Relaxed point defects in Bi4Te3S3 (R3m)

Each is one defect in a periodic cell, named by the atoms that it adds and removes. Nearby atoms may have rearranged, and its site needn't be the most stable one. Unless it was free, the lattice is the bulk crystal's, which may come from another functional.

Cl in place of one Te atom (Bi28ClS21Te20, charge +1), relaxed in HSE06:
70
Lattice="-8.3935 -7.269 0 2.0984 -10.9034 0 0 -2.423 19.8775" pbc="T T T"
Bi -6.296 -18.169 0.087
Bi -4.2 -14.533 0.09
Bi -6.302 -10.898 0.088
Bi -2.104 -10.903 0.089
Bi -4.197 -7.266 0.085
Bi -0.003 -7.268 0.087
Bi -2.102 -3.631 0.084
S -6.309 -13.322 1.405
S -2.115 -13.318 1.411
S -4.209 -9.686 1.406
S -0.01 -9.679 1.407
S -6.307 -6.053 1.406
S -2.111 -6.054 1.406
S -0.013 -2.414 1.409
Te -6.267 -15.757 4.402
Te -4.187 -12.125 4.374
Te 0.02 -12.115 4.393
Te -6.282 -8.488 4.397
Te -2.092 -8.47 4.369
Te -4.177 -4.856 4.375
Te 0.005 -4.862 4.366
Bi -4.201 -14.564 6.116
Bi -6.314 -10.888 6.103
Bi -2.072 -10.898 6.102
Bi -6.297 -18.174 6.186
Bi -0.035 -7.279 6.158
Bi -4.187 -7.241 6.168
Bi -2.073 -3.66 6.156
S -4.179 -16.965 7.929
S -0.012 -9.682 7.913
S -2.094 -6.055 7.922
S -0.005 -2.443 7.928
S -6.286 -13.451 8.017
S -1.993 -13.248 8.015
S -4.301 -9.649 8.012
Bi -6.287 -15.647 9.573
Bi -0.08 -12.166 9.567
Bi -6.206 -8.527 9.567
Bi -4.198 -12.112 9.748
Bi -2.066 -8.468 9.694
Bi -4.191 -4.866 9.694
Bi -0.011 -4.834 9.699
Cl -6.303 -18.171 11.088
Te -4.213 -14.549 11.472
Te -6.32 -10.891 11.477
Te -2.092 -10.899 11.47
Te -4.206 -7.271 11.456
Te 0.012 -7.27 11.465
Te -2.116 -3.618 11.459
Te -4.192 -16.97 14.678
Te -6.28 -13.331 14.675
Te -2.088 -13.329 14.675
Te -4.186 -9.698 14.675
Te 0.019 -9.702 14.676
Te -2.087 -6.062 14.665
Te 0.013 -2.415 14.674
Bi -0.005 -4.848 16.449
Bi -6.299 -15.754 16.459
Bi -2.102 -15.755 16.451
Bi -4.2 -12.119 16.461
Bi -0.002 -12.12 16.46
Bi -6.298 -8.485 16.46
Bi -2.099 -8.484 16.452
S -6.297 -18.169 18.222
S -4.194 -14.531 18.225
S -0.004 -14.538 18.224
S -6.301 -10.903 18.225
S -2.104 -10.896 18.222
S -4.193 -7.263 18.224
S -0.007 -7.253 18.223

Cl in place of one Te atom (Bi28ClS21Te20, atomic moments summing to 0.6 μB), relaxed in HSE06:
70
Lattice="-8.3935 -7.269 0 2.0984 -10.9034 0 0 -2.423 19.8775" pbc="T T T"
Bi -4.203 -14.53 0.088
Bi -6.306 -10.893 0.086
Bi -2.108 -10.9 0.086
Bi 2.091 -10.896 0.084
Bi -4.201 -7.263 0.082
Bi -0.008 -7.262 0.084
Bi -2.104 -3.626 0.079
S -6.307 -13.324 1.402
S -2.113 -13.32 1.405
S -4.207 -9.69 1.402
S -0.01 -9.682 1.403
S -6.307 -6.056 1.402
S -2.111 -6.056 1.4
S -0.011 -2.418 1.406
Te -4.182 -12.127 4.34
Te -2.088 -8.475 4.335
Te -4.171 -4.862 4.34
Te 0.011 -4.86 4.33
Te -6.262 -15.763 4.365
Te 0.023 -12.115 4.364
Te -6.28 -8.492 4.362
Bi -4.198 -14.567 6.082
Bi -6.314 -10.891 6.074
Bi -2.073 -10.896 6.073
Bi -0.034 -7.281 6.127
Bi -4.186 -7.242 6.137
Bi -2.07 -3.664 6.127
Bi -6.294 -18.177 6.159
S -4.175 -16.965 7.906
S -0.013 -9.679 7.891
S -2.094 -6.057 7.899
S -0.004 -2.444 7.903
S -6.285 -13.451 8
S -1.99 -13.25 8
S -4.303 -9.647 7.997
Bi -6.287 -15.641 9.547
Bi -0.087 -12.168 9.542
Bi -6.202 -8.528 9.539
Bi -4.2 -12.113 9.737
Bi -2.062 -8.466 9.677
Bi -4.193 -4.87 9.68
Bi -0.016 -4.828 9.683
Cl -6.301 -18.169 11.075
Te -4.211 -7.276 11.44
Te 0.013 -7.269 11.45
Te -2.122 -3.611 11.445
Te -4.221 -14.554 11.457
Te -6.323 -10.883 11.457
Te -2.091 -10.9 11.453
Te -4.191 -16.968 14.71
Te -6.276 -13.331 14.715
Te -2.085 -13.33 14.713
Te -4.181 -9.693 14.709
Te 0.025 -9.7 14.709
Te -2.083 -6.056 14.705
Te 0.02 -2.41 14.709
Bi -6.304 -15.754 16.495
Bi -2.112 -15.756 16.487
Bi -4.204 -12.115 16.497
Bi -0.006 -12.117 16.493
Bi -6.303 -8.48 16.497
Bi -2.101 -8.484 16.486
Bi -0.01 -4.84 16.485
S -6.294 -18.172 18.226
S -4.192 -14.531 18.227
S -0.001 -14.538 18.226
S -6.295 -10.902 18.228
S -2.099 -10.895 18.225
S -4.188 -7.264 18.228
S -0.004 -7.256 18.226

Ge in place of one Bi atom (Bi27GeS21Te21, charge -1), loosely relaxed in r2SCAN+rVV10:
70
Lattice="-8.3935 -7.269 0 2.0984 -10.9034 0 0 -2.423 19.8775" pbc="T T T"
Bi -4.196 -14.515 0.069
Bi -6.332 -10.896 0.078
Bi -2.148 -10.931 0.088
Bi 2.075 -10.849 0.09
Bi -4.205 -7.261 0.089
Bi 0.007 -7.284 0.071
Bi -2.064 -3.64 0.088
S -6.312 -13.32 1.423
S -2.171 -13.311 1.45
S -4.25 -9.671 1.437
S 0.022 -9.644 1.449
S -2.108 -6.087 1.432
S -6.286 -6.023 1.434
S -0.009 -2.46 1.457
Te -6.273 -15.758 4.332
Te -4.183 -12.118 4.336
Te 0.021 -12.12 4.327
Te -6.278 -8.487 4.327
Te -2.081 -8.491 4.331
Te -4.174 -4.853 4.329
Te 0.018 -4.857 4.331
Bi -6.292 -18.174 6.13
Bi -4.194 -14.54 6.126
Bi -6.296 -10.904 6.129
Bi -2.098 -10.906 6.13
Bi -4.197 -7.27 6.129
Bi 0.001 -7.271 6.13
Bi -2.097 -3.636 6.127
S -4.195 -16.962 7.915
S -6.29 -13.327 7.913
S -2.093 -13.328 7.915
S -4.195 -9.69 7.915
S -0.001 -9.695 7.915
S -2.097 -6.058 7.912
S 0.002 -2.424 7.914
Bi -6.29 -15.749 9.646
Bi 0.006 -12.113 9.648
Bi -4.193 -4.847 9.649
Bi 0.008 -4.846 9.649
Bi -4.185 -12.11 9.654
Bi -6.291 -8.482 9.658
Bi -2.096 -8.475 9.654
Te -6.311 -18.163 11.47
Te -4.211 -14.532 11.465
Te -6.309 -10.907 11.476
Te -2.101 -10.893 11.477
Te -4.219 -7.261 11.479
Te -0.012 -7.261 11.47
Te -2.114 -3.63 11.466
Te -2.087 -13.312 14.638
Te -4.181 -9.697 14.641
Te -2.11 -6.071 14.641
Te 0.021 -2.441 14.639
Te -4.287 -16.902 14.722
Te -6.291 -13.455 14.73
Te 0.128 -9.636 14.74
Ge -6.291 -15.747 16.389
Bi -2.141 -15.732 16.448
Bi -6.313 -8.463 16.441
Bi -4.222 -12.135 16.455
Bi 0.021 -12.1 16.456
Bi -2.079 -8.485 16.452
Bi -0.007 -4.885 16.455
S -6.316 -18.249 18.235
S -4.144 -14.488 18.245
S -6.31 -10.91 18.208
S -2.095 -10.905 18.212
S -4.207 -7.249 18.215
S -0.067 -7.218 18.239
S -0.015 -14.53 18.262

Ge in place of one Bi atom (Bi27GeS21Te21, charge +1), relaxed in r2SCAN+rVV10:
70
Lattice="-8.3935 -7.269 0 2.0984 -10.9034 0 0 -2.423 19.8775" pbc="T T T"
Bi -4.447 -14.589 0.013
Bi -2.078 -11.013 0.086
Bi -6.225 -10.901 0.059
Bi -0.025 -7.148 0.062
Bi -2.202 -3.633 0.093
Ge 1.613 -11.175 0.524
S -6.971 -6.443 0.893
S -2.141 -13.345 1.396
S -4.106 -9.776 1.42
S -2.126 -5.978 1.403
S -6.352 -13.311 1.453
S 0.001 -9.897 1.481
S -0.167 -2.298 1.479
Te -6.252 -15.752 4.367
Te -4.159 -12.119 4.388
Te 0.01 -12.124 4.419
Te -6.259 -8.464 4.362
Te -2.059 -8.477 4.369
Te -4.19 -4.851 4.365
Te 0.028 -4.831 4.376
Bi -6.281 -18.163 6.179
Bi -4.188 -14.531 6.184
Bi -6.279 -10.887 6.168
Bi -2.089 -10.892 6.188
Bi -4.186 -7.26 6.176
Bi 0.02 -7.261 6.174
Bi -2.09 -3.626 6.184
S -4.185 -16.948 7.959
S -6.277 -13.316 7.96
S -2.08 -13.31 7.967
S -4.191 -9.68 7.971
S 0.017 -9.679 7.965
S -2.081 -6.065 7.964
S 0.01 -2.412 7.957
Bi -6.279 -15.737 9.693
Bi -4.181 -12.103 9.691
Bi 0.011 -12.103 9.7
Bi -6.275 -8.462 9.679
Bi -2.085 -8.47 9.685
Bi -4.177 -4.835 9.687
Bi 0.02 -4.832 9.674
Te -6.293 -18.152 11.517
Te -4.194 -14.533 11.509
Te -6.297 -10.866 11.486
Te -2.109 -10.892 11.514
Te -4.195 -7.25 11.504
Te -0.012 -7.249 11.5
Te -2.089 -3.627 11.498
Te -2.027 -13.385 14.522
Te -6.26 -13.28 14.498
Te -4.21 -9.665 14.648
Te -0.035 -9.682 14.559
Te -2.057 -6.058 14.621
Te 0.032 -2.405 14.618
Te -4.151 -17.005 14.66
Bi -2.098 -15.769 16.338
Bi -4.214 -12.131 16.347
Bi -0.005 -12.088 16.331
Bi -6.358 -15.744 16.399
Bi -2.129 -8.48 16.446
Bi 0.102 -4.838 16.368
Bi -6.318 -8.504 16.546
S -6.371 -17.943 18.098
S -6.111 -11.065 18.112
S -4.254 -7.323 18.213
S -4.347 -14.646 18.301
S -2.196 -10.818 18.267
S 0.042 -7.332 18.262
S 0.488 -14.253 18.484
Bi -4.192 -9.832 19.872

Ge in place of one Bi atom (Bi27GeS21Te21, atomic moments summing to 0.6 μB), loosely relaxed in r2SCAN+rVV10:
70
Lattice="-8.3935 -7.269 0 2.0984 -10.9034 0 0 -2.423 19.8775" pbc="T T T"
Bi -4.227 -14.475 0.044
Bi -6.395 -10.867 0.049
Bi -0.032 -7.261 0.042
Bi -2.226 -10.901 0.066
Bi 2.034 -10.784 0.06
Bi -4.249 -7.229 0.055
Bi -2.079 -3.632 0.062
S -6.348 -13.295 1.386
S -2.232 -13.296 1.42
S -4.301 -9.659 1.408
S -0.004 -9.587 1.428
S -2.129 -6.064 1.407
S -6.326 -5.976 1.407
S -0.03 -2.454 1.434
Te -6.231 -15.784 4.36
Te -4.147 -12.153 4.373
Te 0.057 -12.151 4.35
Te -6.235 -8.515 4.366
Te -2.042 -8.522 4.359
Te -4.132 -4.889 4.358
Te 0.063 -4.887 4.366
Bi -6.247 -18.21 6.163
Bi -4.145 -14.58 6.163
Bi -6.248 -10.941 6.173
Bi -2.049 -10.943 6.162
Bi -4.147 -7.308 6.167
Bi 0.051 -7.308 6.166
Bi -2.049 -3.672 6.161
S -4.155 -17.005 7.962
S -6.244 -13.356 7.965
S -2.054 -13.357 7.961
S -4.153 -9.724 7.963
S 0.038 -9.72 7.963
S -2.058 -6.083 7.96
S 0.038 -2.453 7.96
Bi -6.249 -15.78 9.698
Bi -4.142 -12.14 9.714
Bi 0.048 -12.145 9.688
Bi -6.248 -8.511 9.705
Bi -2.055 -8.507 9.696
Bi -4.149 -4.873 9.692
Bi 0.051 -4.874 9.695
Te -6.272 -18.197 11.513
Te -4.169 -14.567 11.519
Te -6.269 -10.94 11.524
Te -2.05 -10.917 11.525
Te -4.184 -7.287 11.518
Te 0.021 -7.298 11.515
Te -2.076 -3.657 11.507
Te -2.13 -13.287 14.596
Te -4.223 -9.658 14.589
Te -2.154 -6.025 14.605
Te -0.021 -2.408 14.594
Te -4.325 -16.858 14.661
Te -6.339 -13.415 14.672
Te 0.072 -9.602 14.677
Ge -6.342 -15.716 16.204
Bi -2.182 -15.685 16.422
Bi -4.256 -12.091 16.415
Bi -0.021 -12.077 16.417
Bi -6.357 -8.44 16.404
Bi -2.145 -8.437 16.416
Bi -0.069 -4.846 16.425
S -6.364 -18.251 18.191
S -0.046 -14.5 18.204
S -4.153 -14.443 18.198
S -2.164 -10.892 18.174
S -6.339 -10.847 18.164
S -4.223 -7.248 18.168
S -0.123 -7.174 18.197

Ge in place of one Bi atom (Bi27GeS21Te21, charge +1), relaxed in HSE06:
70
Lattice="-8.3935 -7.269 0 2.0984 -10.9034 0 0 -2.423 19.8775" pbc="T T T"
Bi -6.151 -10.932 0.018
Bi -0.06 -7.049 0.029
Bi -2.037 -11.039 0.064
Bi -2.197 -3.577 0.067
Ge 1.553 -11.181 0.515
S -7.05 -6.459 0.836
S -2.106 -13.335 1.343
S -6.363 -13.309 1.416
S -4.077 -9.815 1.357
S -2.095 -5.9 1.355
S -0.24 -2.3 1.44
S -0.073 -9.944 1.466
Te -6.263 -8.476 4.447
Te -6.26 -15.755 4.451
Te -4.156 -12.117 4.457
Te 0.02 -12.124 4.48
Te -2.062 -8.474 4.456
Te -4.172 -4.847 4.452
Te 0.032 -4.835 4.459
Bi -6.284 -18.165 6.222
Bi -4.189 -14.533 6.22
Bi -6.276 -10.895 6.212
Bi -2.084 -10.895 6.226
Bi -4.189 -7.259 6.213
Bi 0.02 -7.261 6.218
Bi -2.084 -3.621 6.229
S -4.185 -16.946 7.98
S -6.272 -13.324 7.982
S -2.08 -13.311 7.992
S -4.189 -9.677 7.997
S 0.02 -9.681 7.991
S -2.08 -6.07 7.991
S 0.013 -2.415 7.979
Bi -6.272 -15.74 9.705
Bi -4.175 -12.099 9.697
Bi 0.017 -12.106 9.708
Bi -6.269 -8.465 9.688
Bi -2.076 -8.47 9.693
Bi -4.173 -4.835 9.693
Bi 0.024 -4.833 9.678
Te -6.291 -18.154 11.504
Te -4.192 -14.526 11.496
Te -6.297 -10.871 11.476
Te -2.106 -10.897 11.5
Te -4.193 -7.252 11.485
Te -0.001 -7.244 11.492
Te -2.086 -3.63 11.476
Te -2.019 -13.405 14.517
Te -6.264 -13.242 14.49
Te -4.209 -9.665 14.646
Te -0.049 -9.692 14.561
Te -2.034 -6.051 14.635
Te 0.03 -2.402 14.61
Te -4.133 -17.01 14.666
Bi -2.083 -15.782 16.297
Bi -4.236 -12.118 16.317
Bi -0.007 -12.111 16.267
Bi 0.112 -4.81 16.325
Bi -6.366 -15.752 16.395
Bi -2.137 -8.492 16.428
Bi -6.278 -8.486 16.523
S -6.348 -17.907 18.056
S -6.05 -11.064 18.084
S -4.289 -7.379 18.179
S 0.068 -7.367 18.223
S -4.408 -14.682 18.298
S -2.219 -10.758 18.253
S 0.517 -14.21 18.452
Bi -4.527 -17.057 19.85
Bi -4.167 -9.847 19.812

Ge in place of one Bi atom (Bi27GeS21Te21, atomic moments summing to 0.6 μB), loosely relaxed in HSE06:
70
Lattice="-8.3935 -7.269 0 2.0984 -10.9034 0 0 -2.423 19.8775" pbc="T T T"
Bi -2.006 -11.064 0.045
Bi -6.216 -10.75 0.043
Bi -4.119 -7.378 0.04
Bi -2.212 -3.621 0.043
Bi -4.386 -14.571 0.057
Bi 0.044 -7.159 0.052
Ge 2.066 -10.89 0.425
S 0.222 -9.854 1.302
S -6.598 -6.179 1.283
S 0.001 -2.107 1.282
S -6.338 -13.315 1.413
S -2.088 -13.34 1.416
S -4.183 -9.685 1.41
S -2.102 -6.06 1.382
Te -6.277 -15.757 4.408
Te -4.177 -12.122 4.403
Te 0.021 -12.124 4.412
Te -6.274 -8.483 4.41
Te -2.069 -8.492 4.403
Te -4.189 -4.856 4.403
Te 0.016 -4.839 4.406
Bi -6.293 -18.171 6.176
Bi -4.201 -14.54 6.178
Bi -6.295 -10.899 6.173
Bi -2.094 -10.907 6.174
Bi -4.201 -7.269 6.174
Bi 0.005 -7.273 6.169
Bi -2.1 -3.63 6.172
S -4.182 -16.96 7.936
S -6.289 -13.33 7.943
S -2.098 -13.329 7.941
S -4.191 -9.692 7.943
S 0.004 -9.68 7.938
S -2.095 -6.06 7.942
S -0.003 -2.43 7.936
Bi 0.012 -4.842 9.649
Bi -6.285 -15.745 9.664
Bi -4.185 -12.11 9.661
Bi 0.008 -12.113 9.659
Bi -6.281 -8.478 9.657
Bi -2.087 -8.475 9.655
Bi -4.183 -4.845 9.655
Te -6.31 -18.17 11.448
Te -6.306 -10.89 11.449
Te -2.103 -3.628 11.446
Te -4.204 -14.53 11.463
Te -2.113 -10.892 11.453
Te -4.207 -7.262 11.455
Te -0.009 -7.261 11.454
Te -4.237 -17.032 14.62
Te -6.293 -13.276 14.601
Te -2.017 -13.335 14.624
Te -4.193 -9.67 14.676
Te -0.006 -9.731 14.685
Te -2.058 -6.063 14.672
Te 0.022 -2.432 14.725
Bi -6.298 -15.77 16.427
Bi -2.09 -15.749 16.418
Bi -0.028 -12.156 16.44
Bi -4.232 -12.104 16.432
Bi 0.044 -4.878 16.434
Bi -2.106 -8.486 16.468
Bi -6.296 -8.446 16.456
S -0.177 -14.626 18.144
S -6.148 -11.018 18.144
S -6.256 -17.974 18.152
S -2.176 -10.868 18.239
S 0.009 -7.325 18.24
S -4.161 -7.225 18.244
S -4.209 -14.529 18.283

Ge in place of one Bi atom (Bi27GeS21Te21, charge -1), relaxed in HSE06:
70
Lattice="-8.3935 -7.269 0 2.0984 -10.9034 0 0 -2.423 19.8775" pbc="T T T"
Bi -4.268 -14.585 0.093
Bi -2.029 -10.926 0.09
Ge 2.093 -10.91 0.117
Bi -6.31 -10.825 0.088
Bi -4.24 -7.266 0.096
Bi 0.017 -7.301 0.1
Bi -2.089 -3.581 0.096
S 0.117 -9.757 1.329
S -6.441 -6.133 1.323
S -0.017 -2.254 1.323
S -6.325 -13.338 1.409
S -2.083 -13.313 1.407
S -4.216 -9.665 1.404
S -2.118 -6.049 1.388
Te -6.278 -15.758 4.379
Te -4.179 -12.121 4.377
Te 0.018 -12.122 4.38
Te -6.281 -8.486 4.381
Te -2.077 -8.487 4.377
Te -4.181 -4.854 4.376
Te 0.015 -4.851 4.38
Bi -6.293 -18.173 6.155
Bi -4.198 -14.542 6.153
Bi -6.293 -10.904 6.153
Bi -2.093 -10.907 6.154
Bi -4.193 -7.274 6.152
Bi 0.006 -7.272 6.15
Bi -2.1 -3.636 6.15
S -4.187 -16.96 7.924
S -6.289 -13.329 7.923
S -2.095 -13.33 7.923
S -4.19 -9.694 7.924
S 0.006 -9.69 7.925
S -2.09 -6.061 7.922
S 0.003 -2.427 7.92
Bi -6.282 -15.749 9.646
Bi -4.185 -12.114 9.645
Bi 0.011 -12.115 9.645
Bi -6.283 -8.48 9.644
Bi -2.086 -8.477 9.646
Bi -4.182 -4.845 9.644
Bi 0.012 -4.844 9.641
Te -6.305 -18.169 11.435
Te -4.198 -14.533 11.439
Te -6.301 -10.898 11.434
Te -2.105 -10.898 11.434
Te -4.204 -7.264 11.436
Te -0.003 -7.262 11.437
Te -2.101 -3.632 11.435
Te -4.223 -16.993 14.671
Te -6.282 -13.286 14.66
Te -2.054 -13.334 14.67
Te -4.185 -9.674 14.706
Te -0.008 -9.702 14.705
Te -2.083 -6.065 14.702
Te 0.009 -2.421 14.7
Bi -6.292 -15.757 16.488
Bi -2.104 -15.734 16.487
Bi -4.223 -12.114 16.496
Bi -0.017 -12.133 16.479
Bi -6.307 -8.464 16.48
Bi -2.105 -8.482 16.488
Bi 0.016 -4.856 16.47
S -6.272 -18.036 18.181
S -0.112 -14.579 18.173
S -4.207 -14.528 18.232
S -6.214 -10.974 18.174
S -2.102 -10.906 18.228
S -4.218 -7.251 18.232
S 0.012 -7.247 18.231

W in place of one Bi atom (Bi27S21Te21W, charge +3), loosely relaxed in r2SCAN+rVV10:
70
Lattice="-8.3935 -7.269 0 2.0984 -10.9034 0 0 -2.423 19.8775" pbc="T T T"
Bi -4.197 -7.356 0.004
Bi -4.403 -14.67 0.113
Bi -2.319 -11.03 0.096
Bi -6.259 -10.833 0.076
Bi -0.044 -6.995 0.101
Bi -2.292 -3.596 0.05
W 1.711 -10.725 0.199
S -6.815 -6.266 1.211
S -0.121 -1.892 1.172
S -2.257 -13.442 1.418
S -6.326 -13.282 1.444
S -2.076 -5.851 1.426
S 0.193 -9.861 1.484
S -4.213 -9.777 1.482
Te -6.249 -8.494 4.346
Te -2.033 -8.487 4.343
Te -6.232 -15.754 4.365
Te -4.133 -12.133 4.371
Te 0.045 -12.118 4.355
Te -4.15 -4.852 4.366
Te 0.07 -4.831 4.369
Bi -4.158 -7.275 6.145
Bi 0.046 -7.268 6.143
Bi -6.247 -18.177 6.151
Bi -4.145 -14.542 6.186
Bi -6.24 -10.902 6.166
Bi -2.048 -10.902 6.164
Bi -2.048 -3.643 6.151
S -2.065 -6.072 7.939
S -4.148 -16.991 7.96
S -6.253 -13.332 7.964
S -2.045 -13.314 7.967
S -4.142 -9.7 7.978
S 0.059 -9.677 7.956
S 0.039 -2.434 7.958
Bi -6.241 -15.746 9.693
Bi -4.141 -12.118 9.684
Bi 0.062 -12.111 9.685
Bi -6.234 -8.488 9.683
Bi -2.04 -8.483 9.679
Bi -4.138 -4.848 9.681
Bi 0.047 -4.849 9.661
Te -6.243 -18.166 11.523
Te -4.146 -14.535 11.527
Te -6.272 -10.924 11.514
Te -2.059 -10.9 11.518
Te -4.154 -7.265 11.505
Te 0.036 -7.261 11.511
Te -2.059 -3.627 11.497
Te -2.089 -13.344 14.539
Te -0.02 -9.701 14.517
Te -4.185 -16.998 14.59
Te -6.301 -13.343 14.574
Te -4.196 -9.695 14.551
Te -2.072 -6.057 14.598
Te 0.012 -2.411 14.578
Bi -6.38 -15.752 16.302
Bi -2.13 -15.754 16.287
Bi -0.022 -12.126 16.349
Bi -4.228 -12.072 16.407
Bi -6.273 -8.538 16.41
Bi -2.134 -8.507 16.377
Bi 0.019 -4.807 16.362
S -6.16 -10.912 18.197
S -2.25 -10.869 18.308
S -4.206 -7.347 18.271
S 0.015 -7.345 18.264
S -6.415 -18.576 18.439
S -4.266 -14.456 18.357
S 0.293 -14.2 18.4

W in place of one Bi atom (Bi27S21Te21W, charge +1, atomic moments summing to 1.8 μB), loosely relaxed in r2SCAN+rVV10:
70
Lattice="-8.3935 -7.269 0 2.0984 -10.9034 0 0 -2.423 19.8775" pbc="T T T"
W 2.042 -10.914 0.002
Bi -4.276 -14.625 0.105
Bi -6.219 -10.869 0.099
Bi -2.055 -10.947 0.102
Bi -4.223 -7.284 0.117
Bi 0.008 -7.199 0.097
Bi -2.157 -3.602 0.104
S 0.304 -9.902 1.245
S -6.601 -6.209 1.245
S -0.003 -2.035 1.197
S -2.119 -13.357 1.426
S -6.313 -13.293 1.431
S -4.148 -9.707 1.439
S -2.096 -6.042 1.43
Te -6.271 -15.754 4.332
Te 0.027 -12.114 4.325
Te -6.279 -8.482 4.331
Te -2.063 -8.493 4.331
Te -4.198 -4.858 4.334
Te 0.022 -4.826 4.332
Te -4.178 -12.122 4.351
Bi -6.289 -18.17 6.138
Bi -6.291 -10.891 6.148
Bi -2.086 -10.905 6.147
Bi -4.192 -7.271 6.14
Bi 0.011 -7.262 6.133
Bi -2.102 -3.63 6.134
Bi -4.201 -14.537 6.152
S -4.183 -16.971 7.933
S -6.298 -13.324 7.938
S -2.089 -13.322 7.937
S -4.184 -9.693 7.934
S 0.007 -9.679 7.928
S -2.092 -6.052 7.928
S -0.007 -2.425 7.93
Bi -6.285 -15.743 9.665
Bi -4.189 -12.111 9.661
Bi 0.009 -12.111 9.665
Bi -6.283 -8.476 9.664
Bi -2.086 -8.475 9.658
Bi -4.186 -4.843 9.663
Bi 0.006 -4.842 9.657
Te -6.298 -18.163 11.485
Te -4.203 -14.528 11.48
Te -6.306 -10.899 11.477
Te -2.111 -10.891 11.477
Te -4.202 -7.261 11.479
Te -0.008 -7.261 11.479
Te -2.109 -3.623 11.485
Te -4.184 -16.962 14.647
Te -6.302 -13.34 14.649
Te -2.103 -13.323 14.646
Te -4.196 -9.689 14.623
Te 0.008 -9.705 14.622
Te -2.085 -6.043 14.656
Te 0.017 -2.436 14.66
Bi -2.127 -15.783 16.414
Bi -6.33 -15.723 16.429
Bi -4.183 -12.106 16.423
Bi -0.003 -12.11 16.469
Bi -6.293 -8.504 16.475
Bi -2.104 -8.501 16.451
Bi -0.012 -4.815 16.495
S -2.143 -10.882 18.239
S -4.267 -14.498 18.274
S -6.517 -10.741 18.347
S 0.018 -7.357 18.274
S -4.159 -7.235 18.257
S -6.297 -18.469 18.357
S 0.246 -14.387 18.36

W in place of one Bi atom (Bi27S21Te21W, charge -1, atomic moments summing to 3.2 μB), loosely relaxed in r2SCAN+rVV10:
70
Lattice="-8.3935 -7.269 0 2.0984 -10.9034 0 0 -2.423 19.8775" pbc="T T T"
Bi -4.253 -14.608 0.118
Bi -2.053 -10.922 0.117
Bi -6.32 -10.834 0.127
Bi -4.237 -7.266 0.123
Bi 0.007 -7.305 0.134
Bi -2.088 -3.586 0.135
S 0.264 -9.866 1.245
S -6.594 -6.219 1.26
S 0.001 -2.081 1.263
S -2.112 -13.354 1.423
S -6.33 -13.321 1.418
S -4.167 -9.673 1.428
S -2.105 -6.058 1.442
Te -6.274 -15.751 4.295
Te -4.176 -12.119 4.308
Te 0.017 -12.12 4.295
Te -6.273 -8.483 4.298
Te -2.064 -8.486 4.298
Te -4.191 -4.854 4.297
Te 0.015 -4.833 4.298
Bi -6.293 -18.169 6.104
Bi -4.201 -14.54 6.111
Bi -6.296 -10.892 6.111
Bi -2.086 -10.903 6.113
Bi -4.196 -7.269 6.105
Bi 0.01 -7.265 6.098
Bi -2.099 -3.626 6.102
S -4.182 -16.97 7.904
S -6.294 -13.321 7.907
S -2.091 -13.326 7.908
S -4.189 -9.693 7.906
S 0.004 -9.676 7.899
S -2.092 -6.052 7.899
S -0.008 -2.425 7.903
Bi -6.285 -15.743 9.641
Bi -4.189 -12.111 9.643
Bi 0.005 -12.11 9.646
Bi -6.284 -8.479 9.648
Bi -2.089 -8.474 9.635
Bi -4.186 -4.846 9.638
Bi 0.005 -4.843 9.636
Te -6.301 -18.161 11.455
Te -4.208 -14.531 11.452
Te -6.309 -10.904 11.46
Te -2.11 -10.887 11.453
Te -4.205 -7.266 11.456
Te -0.007 -7.261 11.451
Te -2.11 -3.622 11.457
Te -4.153 -16.96 14.726
Te -6.31 -13.359 14.726
Te -2.102 -13.325 14.712
Te -4.187 -9.689 14.693
Te 0.026 -9.684 14.703
Te -2.092 -6.045 14.715
Te 0.022 -2.432 14.699
Bi -2.143 -15.776 16.513
Bi -6.311 -15.709 16.517
Bi -4.176 -12.132 16.486
Bi 0.004 -12.104 16.518
Bi -6.304 -8.507 16.523
Bi -2.107 -8.489 16.515
Bi -0.03 -4.83 16.543
S -4.214 -14.519 18.241
S -2.123 -10.914 18.225
S 0.021 -7.282 18.244
S -4.18 -7.24 18.249
S -6.314 -18.45 18.35
S 0.251 -14.39 18.362
S -6.507 -10.76 18.374
W 2.09 -13.323 19.832

W in place of one Bi atom (Bi27S21Te21W, atomic moments summing to 2.6 μB), loosely relaxed in r2SCAN+rVV10:
70
Lattice="-8.3935 -7.269 0 2.0984 -10.9034 0 0 -2.423 19.8775" pbc="T T T"
Bi -4.271 -14.594 0.104
Bi -2.049 -10.938 0.112
Bi -6.318 -10.843 0.119
Bi -4.233 -7.275 0.117
Bi 0.002 -7.295 0.126
Bi -2.106 -3.596 0.124
S 0.25 -9.866 1.219
S -6.578 -6.208 1.224
S 0.002 -2.101 1.224
S -6.343 -13.327 1.431
S -2.099 -13.335 1.431
S -4.173 -9.68 1.426
S -2.113 -6.06 1.441
Te -6.275 -15.758 4.314
Te -4.182 -12.119 4.33
Te 0.025 -12.113 4.313
Te -6.281 -8.481 4.31
Te -2.066 -8.494 4.314
Te -4.199 -4.854 4.317
Te 0.018 -4.827 4.311
Bi -6.291 -18.171 6.122
Bi -4.203 -14.538 6.133
Bi -6.295 -10.891 6.128
Bi -2.087 -10.905 6.129
Bi -4.195 -7.273 6.121
Bi 0.008 -7.261 6.116
Bi -2.104 -3.626 6.121
S -4.179 -16.97 7.91
S -6.297 -13.319 7.915
S -2.093 -13.325 7.918
S -4.19 -9.693 7.912
S 0.009 -9.68 7.903
S -2.094 -6.053 7.91
S -0.007 -2.426 7.909
Bi -6.284 -15.74 9.638
Bi -4.189 -12.108 9.64
Bi 0.008 -12.11 9.644
Bi -6.282 -8.476 9.643
Bi -2.086 -8.474 9.63
Bi -4.187 -4.842 9.64
Bi 0.006 -4.841 9.634
Te -6.298 -18.158 11.461
Te -4.203 -14.529 11.463
Te -6.308 -10.902 11.46
Te -2.109 -10.891 11.455
Te -4.2 -7.263 11.458
Te -0.008 -7.262 11.455
Te -2.108 -3.623 11.462
Te 0.007 -9.71 14.642
Te -4.177 -16.97 14.665
Te -6.29 -13.346 14.661
Te -2.093 -13.327 14.661
Te -4.196 -9.703 14.653
Te -2.089 -6.057 14.653
Te 0.022 -2.428 14.661
Bi -2.133 -15.785 16.454
Bi -6.319 -15.723 16.46
Bi -4.172 -12.13 16.456
Bi 0.005 -12.114 16.48
Bi -6.302 -8.511 16.494
Bi -2.1 -8.494 16.468
Bi -0.02 -4.846 16.499
S -4.227 -14.557 18.222
S -2.138 -10.895 18.212
S 0.015 -7.293 18.229
S -4.17 -7.228 18.248
S 0.238 -14.41 18.35
S -6.499 -10.783 18.34
S -6.293 -18.417 18.355
W 2.08 -13.326 19.812
